Relaxed crystal structures

ZnSnTe5 (I-4), relaxed in r2SCAN+rVV10:
{"group": "I-4", "cell": {"a": 8.074, "c": 7.04}, "sites": [["Zn", "2a", 0, 0, 0], ["Sn", "2b", 0, 0, 0.5], ["Te", "2c", 0, 0.5, 0.25], ["Te", "8g", 0.189, 0.176, 0.2371]]}

PdInGaTe4 (I-4), relaxed in r2SCAN+rVV10:
{"group": "I-4", "cell": {"a": 7.75, "c": 7.151}, "sites": [["Ga", "2a", 0, 0, 0], ["In", "2b", 0, 0, 0.5], ["Pd", "2c", 0, 0.5, 0.25], ["Te", "8g", 0.1727, 0.206, 0.233]]}

GaGeSbTe4 (I-4), relaxed in r2SCAN+rVV10:
{"group": "I-4", "cell": {"a": 8.059, "c": 6.794}, "sites": [["Ga", "2a", 0, 0, 0], ["Ge", "2b", 0, 0, 0.5], ["Sb", "2c", 0, 0.5, 0.25], ["Te", "8g", 0.1881, 0.168, 0.2492]]}

CuTaTe5 (I-4), relaxed in r2SCAN+rVV10:
{"group": "I-4", "cell": {"a": 8.643, "c": 6.176}, "sites": [["Cu", "2a", 0, 0, 0], ["Ta", "2b", 0, 0, 0.5], ["Te", "2c", 0, 0.5, 0.25], ["Te", "8g", 0.1552, 0.1856, 0.2406]]}

SnSiTe5 (I-4), relaxed in r2SCAN:
{"group": "I-4", "cell": {"a": 8.344, "c": 6.473}, "sites": [["Te", "2a", 0, 0, 0], ["Sn", "2b", 0, 0, 0.5], ["Si", "2c", 0, 0.5, 0.25], ["Te", "8g", 0.1663, 0.3313, 0.0026]]}

HgGeTe5 (I-4), relaxed in r2SCAN+rVV10:
{"group": "I-4", "cell": {"a": 7.998, "c": 7.133}, "sites": [["Ge", "2a", 0, 0, 0], ["Hg", "2b", 0, 0, 0.5], ["Te", "2c", 0, 0.5, 0.25], ["Te", "8g", 0.1931, 0.1733, 0.2283]]}

ZnGeTe5 (I-4), relaxed in r2SCAN+rVV10:
{"group": "I-4", "cell": {"a": 7.998, "c": 6.817}, "sites": [["Ge", "2a", 0, 0, 0], ["Zn", "2b", 0, 0, 0.5], ["Te", "2c", 0, 0.5, 0.25], ["Te", "8g", 0.1857, 0.1703, 0.2471]]}
